Relaxed point defects in PrB6 (Pm-3m)

Each is one defect in a periodic cell, named by the atoms that it adds and removes. Nearby atoms may have rearranged, and its site needn't be the most stable one. Unless it was free, the lattice is the bulk crystal's, which may come from another functional.

One interstitial H atom (B48HPr8), relaxed in r2SCAN with the lattice free:
57
Lattice="-8.3111 0 0 0 0 8.2762 8.3111 8.3111 8.2762" pbc="T T T"
H -4.16 0.022 2.05
B -6.272 0.859 2.05
B -2.047 0.859 2.05
B -2.087 2.094 3.288
B 2.079 2.094 3.288
Pr -4.16 0.022 4.097
Pr -0.004 0.022 4.122
B -2.078 2.103 4.948
B 2.07 2.103 4.948
B -6.239 0.855 6.188
B -2.08 0.855 6.188
B -4.993 2.102 6.188
B -3.327 2.102 6.188
B -0.836 2.098 6.188
B 0.828 2.098 6.188
B -2.083 3.345 6.188
B 2.075 3.345 6.188
B -2.083 5.01 6.188
B 2.075 5.01 6.188
B -2.078 2.103 7.429
B 2.07 2.103 7.429
B 2.07 6.252 7.429
B 6.233 6.252 7.429
Pr -0.004 4.178 8.222
Pr -4.16 0.022 8.28
Pr -0.004 0.022 8.255
Pr 4.152 4.178 8.255
B -2.087 2.094 9.089
B 2.079 2.094 9.089
B 2.079 6.261 9.089
B 6.224 6.261 9.089
B -4.997 2.134 10.326
B -3.322 2.134 10.326
B -0.833 2.114 10.326
B 0.825 2.114 10.326
B -2.068 3.349 10.326
B 2.059 3.349 10.326
B -2.068 5.006 10.326
B 2.059 5.006 10.326
B -0.833 6.241 10.326
B 0.825 6.241 10.326
B 3.314 6.221 10.326
B 4.989 6.221 10.326
B 2.039 7.496 10.326
B 6.264 7.496 10.326
B 2.079 6.261 11.564
B 6.224 6.261 11.564
Pr -0.004 4.178 12.431
Pr 4.152 4.178 12.398
B 2.07 6.252 13.224
B 6.233 6.252 13.224
B -0.836 6.257 14.465
B 0.828 6.257 14.465
B 3.318 6.254 14.465
B 4.985 6.254 14.465
B 2.072 7.5 14.465
B 6.231 7.5 14.465
